Relaxed surfaces of NiCuVO4 (Imma)

Miller indices refer to the conventional cell with roughly a = 5.8 Å, b = 5.9 Å, c = 8.2 Å. A slab's termination, or an adsorbate's site, needn't be the most stable one. Unless it was free, the lattice is the bulk crystal's, which may come from another functional.

A (001) slab with CO added as an adsorbate (1 C, 8 Cu, 8 Ni, 33 O and 8 V atoms), relaxed in r2SCAN+U with the first 20 atoms held:
58
Lattice="5.7862 0 0 0 12.105 0 0 0 22.7649" pbc="T T F"
O 2.777 3.28 5.9
O 2.779 5.835 5.94
O 2.777 9.333 5.89
O 2.78 11.887 5.933
Cu 2.782 1.532 5.993
Cu 2.78 7.585 5.986
V 2.78 4.543 6.968
V 2.781 10.595 6.96
O 1.243 4.537 7.971
O 4.317 4.536 7.967
O 1.246 10.589 7.965
O 4.318 10.588 7.96
Ni 5.673 0.018 8.148
O 1.289 1.511 8.104
O 4.27 1.511 8.101
Ni 5.673 3.002 8.15
O 1.292 7.566 8.103
O 4.273 7.565 8.101
Ni 5.676 9.056 8.147
Ni 5.675 6.072 8.15
V 2.78 1.511 9.06
V 2.783 7.568 9.074
O 2.782 0.093 10.037
O 2.781 2.924 10.048
O 2.783 6.138 10.042
Cu 1.34 4.531 10.115
Cu 4.223 4.531 10.114
O 2.784 8.951 10.095
Cu 1.354 10.564 10.118
Cu 4.21 10.565 10.117
O 5.673 0.097 10.191
O 5.673 2.927 10.191
O 5.674 6.128 10.18
O 5.675 8.981 10.192
V 5.674 1.512 11.17
V 5.675 7.549 11.154
Ni 2.783 0.034 12.07
O 1.379 1.515 12.134
O 4.184 1.516 12.135
Ni 2.782 2.998 12.092
Ni 2.782 6.058 12.077
O 1.362 7.528 12.129
O 4.202 7.527 12.131
O 1.423 4.525 12.281
O 4.14 4.525 12.284
Ni 2.783 9.029 12.254
O 1.419 10.616 12.251
O 4.147 10.617 12.253
V 5.677 10.63 13.238
V 5.676 4.542 13.283
Cu 5.681 7.599 14.181
Cu 5.677 1.558 14.252
O 5.679 5.85 14.292
O 5.679 9.353 14.306
O 5.677 11.913 14.278
O 5.676 3.303 14.382
C 2.783 9.034 14.352
O 2.793 9.172 15.467

A (001) slab with CO added as an adsorbate (1 C, 8 Cu, 8 Ni, 33 O and 8 V atoms), relaxed in r2SCAN+U with the first 20 atoms held:
58
Lattice="5.7862 0 0 0 12.105 0 0 0 22.7649" pbc="T T F"
O 2.777 3.28 5.9
O 2.779 5.835 5.94
O 2.777 9.333 5.89
O 2.78 11.887 5.933
Cu 2.782 1.532 5.993
Cu 2.78 7.585 5.986
V 2.78 4.543 6.968
V 2.781 10.595 6.96
O 1.243 4.537 7.971
O 4.317 4.536 7.967
O 1.246 10.589 7.965
O 4.318 10.588 7.96
Ni 5.673 0.018 8.148
O 1.289 1.511 8.104
O 4.27 1.511 8.101
Ni 5.673 3.002 8.15
O 1.292 7.566 8.103
O 4.273 7.565 8.101
Ni 5.676 9.056 8.147
Ni 5.675 6.072 8.15
V 2.781 1.509 9.062
V 2.781 7.565 9.061
O 2.784 0.096 10.046
O 2.784 2.921 10.046
O 2.772 6.147 10.038
O 2.772 8.982 10.039
Cu 1.332 4.535 10.116
Cu 4.23 4.534 10.115
Cu 1.332 10.59 10.115
Cu 4.23 10.591 10.114
O 5.676 0.099 10.193
O 5.676 2.918 10.195
O 5.674 6.16 10.201
O 5.674 8.969 10.201
V 5.679 1.509 11.185
V 5.657 7.564 11.197
Ni 2.787 0.024 12.09
O 1.384 1.509 12.145
O 4.188 1.509 12.148
Ni 2.788 2.995 12.09
Ni 2.793 6.067 12.079
O 4.156 7.563 12.087
Ni 2.792 9.06 12.081
O 1.43 4.526 12.25
O 1.392 7.563 12.174
O 4.139 4.534 12.255
O 1.429 10.599 12.254
O 4.139 10.591 12.258
V 5.683 4.583 13.249
V 5.682 10.541 13.253
O 5.713 6 14.092
O 5.71 9.123 14.093
Cu 5.67 1.509 14.272
O 5.678 3.304 14.321
Cu 1.099 7.562 14.278
O 5.676 11.818 14.327
C 2.488 7.571 15.389
O 3.323 7.58 16.157

A (001) slab with H2O added as an adsorbate (8 Cu, 2 H, 8 Ni, 33 O and 8 V atoms), relaxed in r2SCAN+U with the first 20 atoms held:
59
Lattice="5.7862 0 0 0 12.105 0 0 0 22.7649" pbc="T T F"
O 2.777 3.28 5.9
O 2.779 5.835 5.94
O 2.777 9.333 5.89
O 2.78 11.887 5.933
Cu 2.782 1.532 5.993
Cu 2.78 7.585 5.986
V 2.78 4.543 6.968
V 2.781 10.595 6.96
O 1.243 4.537 7.971
O 4.317 4.536 7.967
O 1.246 10.589 7.965
O 4.318 10.588 7.96
Ni 5.673 0.018 8.148
O 1.289 1.511 8.104
O 4.27 1.511 8.101
Ni 5.673 3.002 8.15
O 1.292 7.566 8.103
O 4.273 7.565 8.101
Ni 5.676 9.056 8.147
Ni 5.675 6.072 8.15
V 2.78 1.508 9.06
V 2.783 7.568 9.072
O 2.779 0.091 10.043
O 2.784 2.922 10.047
O 2.785 6.146 10.049
Cu 1.347 4.531 10.117
Cu 4.226 4.53 10.121
O 2.78 8.96 10.082
Cu 1.352 10.57 10.124
Cu 4.21 10.569 10.117
O 5.676 0.095 10.193
O 5.675 2.924 10.194
O 5.675 6.125 10.178
O 5.676 8.984 10.188
V 5.675 7.549 11.147
V 5.677 1.509 11.174
Ni 2.781 0.035 12.074
O 1.38 1.515 12.141
O 4.188 1.515 12.14
Ni 2.789 3 12.091
Ni 2.792 6.067 12.091
O 1.361 7.533 12.13
O 4.212 7.538 12.133
Ni 2.782 9.031 12.228
O 1.436 4.526 12.273
O 4.149 4.531 12.284
O 1.409 10.608 12.277
O 4.153 10.618 12.255
V 5.667 10.621 13.247
V 5.691 4.543 13.278
Cu 5.736 7.6 14.08
Cu 5.684 1.557 14.259
O 5.719 5.851 14.281
O 2.818 8.857 14.298
O 5.665 11.915 14.272
O 5.688 3.301 14.377
O 5.622 9.352 14.361
H 3.674 9.147 14.662
H 2.102 9.281 14.792

A (001) slab with H2O added as an adsorbate (8 Cu, 2 H, 8 Ni, 33 O and 8 V atoms, net moment 2 μB), relaxed in r2SCAN+U with the first 20 atoms held:
59
Lattice="5.7862 0 0 0 12.105 0 0 0 22.7649" pbc="T T F"
O 2.777 3.28 5.9
O 2.779 5.835 5.94
O 2.777 9.333 5.89
O 2.78 11.887 5.933
Cu 2.782 1.532 5.993
Cu 2.78 7.585 5.986
V 2.78 4.543 6.968
V 2.781 10.595 6.96
O 1.243 4.537 7.971
O 4.317 4.536 7.967
O 1.246 10.589 7.965
O 4.318 10.588 7.96
Ni 5.673 0.018 8.148
O 1.289 1.511 8.104
O 4.27 1.511 8.101
Ni 5.673 3.002 8.15
O 1.292 7.566 8.103
O 4.273 7.565 8.101
Ni 5.676 9.056 8.147
Ni 5.675 6.072 8.15
V 2.783 7.578 9.045
V 2.78 1.486 9.065
O 2.783 9.026 9.887
O 2.781 2.899 10.03
O 2.78 0.076 10.08
Cu 1.33 4.577 10.102
Cu 4.234 4.577 10.103
O 2.783 6.179 10.087
O 5.672 0.075 10.217
O 5.672 2.916 10.197
O 5.675 6.286 10.246
O 5.675 9.09 10.203
Cu 1.383 10.558 10.16
Cu 4.181 10.558 10.16
V 5.673 1.504 11.18
V 5.674 7.695 11.217
Ni 2.781 0.024 12.126
O 1.382 1.52 12.146
O 4.179 1.52 12.147
Ni 2.782 3.028 12.058
Ni 2.782 6.185 12.087
O 1.439 4.586 12.207
O 4.126 4.587 12.211
O 1.419 7.741 12.171
O 4.145 7.741 12.168
Ni 2.781 9.133 12.387
O 1.447 10.551 12.408
O 4.114 10.551 12.409
V 5.676 4.599 13.181
V 5.674 10.599 13.392
O 5.681 5.939 14.138
Cu 5.676 1.611 14.237
Cu 5.691 7.699 14.166
O 5.676 3.365 14.289
O 5.674 11.966 14.31
O 5.674 9.421 14.584
O 2.782 8.761 14.948
H 2.019 9.204 15.339
H 3.568 9.178 15.32

A (001) slab with H2O added as an adsorbate (8 Cu, 2 H, 8 Ni, 33 O and 8 V atoms), relaxed in r2SCAN+U with the first 20 atoms held:
59
Lattice="5.7862 0 0 0 12.105 0 0 0 22.7649" pbc="T T F"
O 2.777 3.28 5.9
O 2.779 5.835 5.94
O 2.777 9.333 5.89
O 2.78 11.887 5.933
Cu 2.782 1.532 5.993
Cu 2.78 7.585 5.986
V 2.78 4.543 6.968
V 2.781 10.595 6.96
O 1.243 4.537 7.971
O 4.317 4.536 7.967
O 1.246 10.589 7.965
O 4.318 10.588 7.96
Ni 5.673 0.018 8.148
O 1.289 1.511 8.104
O 4.27 1.511 8.101
Ni 5.673 3.002 8.15
O 1.292 7.566 8.103
O 4.273 7.565 8.101
Ni 5.676 9.056 8.147
Ni 5.675 6.072 8.15
V 2.78 1.508 9.061
V 2.783 7.569 9.072
O 2.781 0.091 10.044
O 2.781 2.921 10.048
O 2.783 6.145 10.048
Cu 1.342 4.532 10.118
Cu 4.221 4.532 10.117
O 2.782 8.959 10.086
Cu 1.354 10.567 10.119
Cu 4.209 10.568 10.118
O 5.673 0.093 10.191
O 5.673 2.922 10.193
O 5.675 6.126 10.178
O 5.675 8.984 10.189
V 5.674 1.507 11.171
V 5.675 7.55 11.151
Ni 2.781 0.031 12.076
O 1.378 1.513 12.138
O 4.184 1.513 12.139
Ni 2.782 2.999 12.091
Ni 2.782 6.068 12.092
O 1.355 7.534 12.132
O 4.208 7.534 12.13
Ni 2.782 9.028 12.226
O 1.426 4.527 12.279
O 4.138 4.528 12.282
O 1.407 10.614 12.273
O 4.156 10.614 12.271
V 5.676 4.541 13.278
V 5.674 10.621 13.255
Cu 5.675 1.554 14.245
Cu 5.683 7.597 14.162
O 5.679 5.846 14.287
O 2.785 8.863 14.294
O 5.672 11.912 14.285
O 5.678 3.297 14.373
O 5.674 9.356 14.376
H 1.997 9.22 14.734
H 3.584 9.203 14.727

A (001) slab (8 Cu, 8 Ni, 32 O and 8 V atoms), relaxed in r2SCAN+U with the first 20 atoms held:
56
Lattice="5.7862 0 0 0 12.105 0 0 0 22.7649" pbc="T T F"
O 2.777 3.28 5.9
O 2.779 5.835 5.94
O 2.777 9.333 5.89
O 2.78 11.887 5.933
Cu 2.782 1.532 5.993
Cu 2.78 7.585 5.986
V 2.78 4.543 6.968
V 2.781 10.595 6.96
O 1.243 4.537 7.971
O 4.317 4.536 7.967
O 1.246 10.589 7.965
O 4.318 10.588 7.96
Ni 5.673 0.018 8.148
O 1.289 1.511 8.104
O 4.27 1.511 8.101
Ni 5.673 3.002 8.15
O 1.292 7.566 8.103
O 4.273 7.565 8.101
Ni 5.676 9.056 8.147
Ni 5.675 6.072 8.15
V 2.78 1.509 9.063
V 2.783 7.564 9.062
O 2.781 0.094 10.046
O 2.781 2.923 10.046
O 2.783 6.149 10.046
O 2.783 8.979 10.046
Cu 1.335 4.535 10.121
Cu 4.227 4.535 10.121
Cu 1.335 10.588 10.12
Cu 4.228 10.588 10.119
O 5.673 0.093 10.192
O 5.672 2.922 10.194
O 5.675 6.149 10.193
O 5.675 8.978 10.192
V 5.673 1.508 11.177
V 5.675 7.564 11.176
Ni 2.781 0.018 12.091
O 1.379 1.509 12.136
O 4.182 1.509 12.137
Ni 2.781 2.997 12.09
Ni 2.782 6.071 12.09
O 1.381 7.563 12.136
O 4.184 7.563 12.136
Ni 2.782 9.052 12.09
O 1.426 4.533 12.271
O 4.136 4.533 12.273
O 1.426 10.587 12.273
O 4.136 10.587 12.275
V 5.675 4.542 13.273
V 5.675 10.596 13.275
Cu 5.676 7.589 14.241
Cu 5.675 1.536 14.257
O 5.675 3.284 14.346
O 5.676 5.839 14.295
O 5.675 9.337 14.348
O 5.675 11.891 14.3
